Relaxed surfaces of Ba2CaIrO6 (Fm-3m)

Miller indices refer to the conventional cell with roughly a = 8.4 Å. A slab's termination, or an adsorbate's site, needn't be the most stable one. Unless it was free, the lattice is the bulk crystal's, which may come from another functional.

A (110) slab with O added as an adsorbate (Ba16Ca8Ir8O49, net moment 0.7 μB), relaxed in r2SCAN with the first 40 atoms held:
81
Lattice="5.9183 8.3697 0 -5.9183 8.3697 0 0 0 27.4021" pbc="T T F"
O -1.428 4.185 6.84
O 1.428 4.185 6.84
O -1.428 12.555 6.84
O 1.428 12.555 6.84
Ir 0 4.185 8.01
Ir 0 12.555 8.01
Ca 0 0 8.07
O 0 2.217 8.101
O 0 6.153 8.101
Ca 0 8.37 8.07
O 0 10.586 8.101
O 0 14.523 8.101
Ba -2.959 6 8.151
Ba 2.959 6 8.151
Ba -2.959 10.739 8.151
Ba 2.959 10.739 8.151
O -1.379 4.185 9.488
O 1.379 4.185 9.488
O -4.283 8.37 9.461
O -1.636 8.37 9.461
O 1.636 8.37 9.461
O 4.283 8.37 9.461
O -1.379 12.555 9.488
O 1.379 12.555 9.488
Ba 0 2.153 10.93
Ba 0 6.216 10.93
O -2.959 6.441 10.91
O 2.959 6.441 10.91
Ir -2.959 8.37 10.878
Ir 2.959 8.37 10.878
O -2.959 10.298 10.91
O 2.959 10.298 10.91
Ba 0 10.523 10.93
Ba 0 14.586 10.93
Ca -2.959 4.185 11.094
Ca 2.959 4.185 11.094
O -4.329 8.37 12.216
O -1.589 8.37 12.216
O 1.589 8.37 12.216
O 4.329 8.37 12.216
O 1.292 4.185 12.536
O -1.393 4.185 12.653
O -1.395 12.555 12.736
O 1.345 12.555 12.709
Ca 0.002 0.017 13.825
Ca 0.002 8.352 13.826
O 0.007 2.258 13.941
O 0.007 6.111 13.94
Ir 0.012 4.185 13.956
Ba -2.944 6.31 13.969
Ba 2.947 6.3 13.987
Ba -2.971 10.44 13.987
Ba 2.974 10.429 13.968
O -0.009 10.621 14.027
O -0.009 14.488 14.027
Ir -0.016 12.555 14.076
O 1.45 4.185 15.199
O -1.306 4.185 15.354
O -4.291 8.341 15.41
O -1.641 8.37 15.393
O 1.628 8.4 15.409
O 4.279 8.371 15.394
O -1.315 12.554 15.514
O 1.349 12.554 15.478
Ba -0.016 10.238 16.716
Ba -0.017 14.871 16.716
O -2.945 6.397 16.814
O 2.978 6.431 16.781
O -2.941 10.309 16.781
O 2.974 10.343 16.814
Ba 0.03 1.957 16.887
Ca -2.847 4.185 16.867
Ba 0.03 6.416 16.887
Ir -2.951 8.36 16.88
Ir 2.968 8.38 16.88
Ca 2.706 4.185 17.025
O 0.62 4.189 17.878
O -4.36 8.33 18.024
O -1.537 8.385 18.021
O 1.559 8.41 18.025
O 4.382 8.356 18.02

A (110) slab with O added as an adsorbate (Ba16Ca8Ir8O49, net moment 0.2 μB), relaxed in r2SCAN with the first 40 atoms held:
81
Lattice="5.9183 8.3697 0 -5.9183 8.3697 0 0 0 27.4021" pbc="T T F"
O -1.428 4.185 6.84
O 1.428 4.185 6.84
O -1.428 12.555 6.84
O 1.428 12.555 6.84
Ir 0 4.185 8.01
Ir 0 12.555 8.01
Ca 0 0 8.07
O 0 2.217 8.101
O 0 6.153 8.101
Ca 0 8.37 8.07
O 0 10.586 8.101
O 0 14.523 8.101
Ba -2.959 6 8.151
Ba 2.959 6 8.151
Ba -2.959 10.739 8.151
Ba 2.959 10.739 8.151
O -1.379 4.185 9.488
O 1.379 4.185 9.488
O -4.283 8.37 9.461
O -1.636 8.37 9.461
O 1.636 8.37 9.461
O 4.283 8.37 9.461
O -1.379 12.555 9.488
O 1.379 12.555 9.488
Ba 0 2.153 10.93
Ba 0 6.216 10.93
O -2.959 6.441 10.91
O 2.959 6.441 10.91
Ir -2.959 8.37 10.878
Ir 2.959 8.37 10.878
O -2.959 10.298 10.91
O 2.959 10.298 10.91
Ba 0 10.523 10.93
Ba 0 14.586 10.93
Ca -2.959 4.185 11.094
Ca 2.959 4.185 11.094
O -4.329 8.37 12.216
O -1.589 8.37 12.216
O 1.589 8.37 12.216
O 4.329 8.37 12.216
O -1.352 4.185 12.625
O 1.342 4.185 12.61
O -1.373 12.555 12.712
O 1.369 12.554 12.725
Ca 0.002 0.01 13.82
Ca 0.002 8.359 13.82
O 0.003 2.259 13.958
Ir 0 4.185 13.976
O 0.003 6.111 13.958
Ba -2.951 6.322 13.97
Ba 2.955 6.308 13.988
Ba -2.963 10.431 13.988
Ba 2.968 10.418 13.97
O -0.007 10.623 14.021
O -0.007 14.486 14.021
Ir -0.014 12.555 14.069
O -1.352 4.185 15.334
O 1.367 4.185 15.309
O -4.301 8.343 15.406
O -1.619 8.374 15.395
O 1.617 8.396 15.406
O 4.299 8.366 15.395
O -1.345 12.555 15.483
O 1.32 12.554 15.497
Ba -0.011 10.234 16.723
Ba -0.011 14.875 16.723
Ba 0.022 1.881 16.841
O -2.937 6.398 16.803
O 2.974 6.426 16.774
Ba 0.022 6.489 16.841
O -2.944 10.314 16.774
O 2.982 10.342 16.803
Ca -2.869 4.185 16.863
Ir -2.949 8.362 16.879
Ir 2.97 8.377 16.879
Ca 2.775 4.185 16.987
O 0.629 4.185 17.868
O -4.363 8.328 18.033
O 4.383 8.348 18.034
O -1.535 8.392 18.034
O 1.556 8.411 18.033

A (110) slab with O added as an adsorbate (Ba16Ca8Ir8O49), relaxed in r2SCAN with the first 40 atoms held:
81
Lattice="5.9183 8.3697 0 -5.9183 8.3697 0 0 0 27.4021" pbc="T T F"
O -1.428 4.185 6.84
O 1.428 4.185 6.84
O -1.428 12.555 6.84
O 1.428 12.555 6.84
Ir 0 4.185 8.01
Ir 0 12.555 8.01
Ca 0 0 8.07
O 0 2.217 8.101
O 0 6.153 8.101
Ca 0 8.37 8.07
O 0 10.586 8.101
O 0 14.523 8.101
Ba -2.959 6 8.151
Ba 2.959 6 8.151
Ba -2.959 10.739 8.151
Ba 2.959 10.739 8.151
O -1.379 4.185 9.488
O 1.379 4.185 9.488
O -4.283 8.37 9.461
O -1.636 8.37 9.461
O 1.636 8.37 9.461
O 4.283 8.37 9.461
O -1.379 12.555 9.488
O 1.379 12.555 9.488
Ba 0 2.153 10.93
Ba 0 6.216 10.93
O -2.959 6.441 10.91
O 2.959 6.441 10.91
Ir -2.959 8.37 10.878
Ir 2.959 8.37 10.878
O -2.959 10.298 10.91
O 2.959 10.298 10.91
Ba 0 10.523 10.93
Ba 0 14.586 10.93
Ca -2.959 4.185 11.094
Ca 2.959 4.185 11.094
O -4.329 8.37 12.216
O -1.589 8.37 12.216
O 1.589 8.37 12.216
O 4.329 8.37 12.216
O -1.296 4.219 12.614
O -1.283 12.591 12.584
O 1.444 4.15 12.765
O 1.445 12.528 12.77
Ca -5.907 8.372 13.817
Ca 0.002 8.371 13.826
Ba -2.947 6.325 13.943
Ba 2.976 6.35 13.942
Ba -2.938 10.416 13.931
O -0.045 2.252 13.979
Ir -0.005 4.173 14.03
O 0.052 6.103 14.005
Ba 2.958 10.39 13.966
O -0.067 10.622 13.972
Ir -0.016 12.547 14.02
O 0.043 14.482 14.011
O -1.43 4.207 15.345
O -1.464 12.577 15.294
O -1.581 8.289 15.442
O 1.609 8.386 15.388
O 4.362 8.372 15.422
O -4.304 8.468 15.423
O 1.214 4.111 15.539
O 1.189 12.493 15.539
O -3.084 6.335 16.743
Ba 0.062 6.527 16.736
Ba -0.025 1.803 16.793
O 2.94 6.431 16.761
Ba -0.042 10.193 16.848
O 2.997 10.338 16.806
Ca 2.92 12.516 16.82
Ba -0.047 14.891 16.761
Ca 2.947 4.263 16.86
Ir -2.967 8.241 16.903
Ir 2.96 8.383 16.879
O -2.848 10.302 16.883
O 1.523 8.375 18.039
O -1.575 8.169 18.092
O -4.402 8.329 18.058
O 4.373 8.35 18.067
O -2.285 10.937 18.094
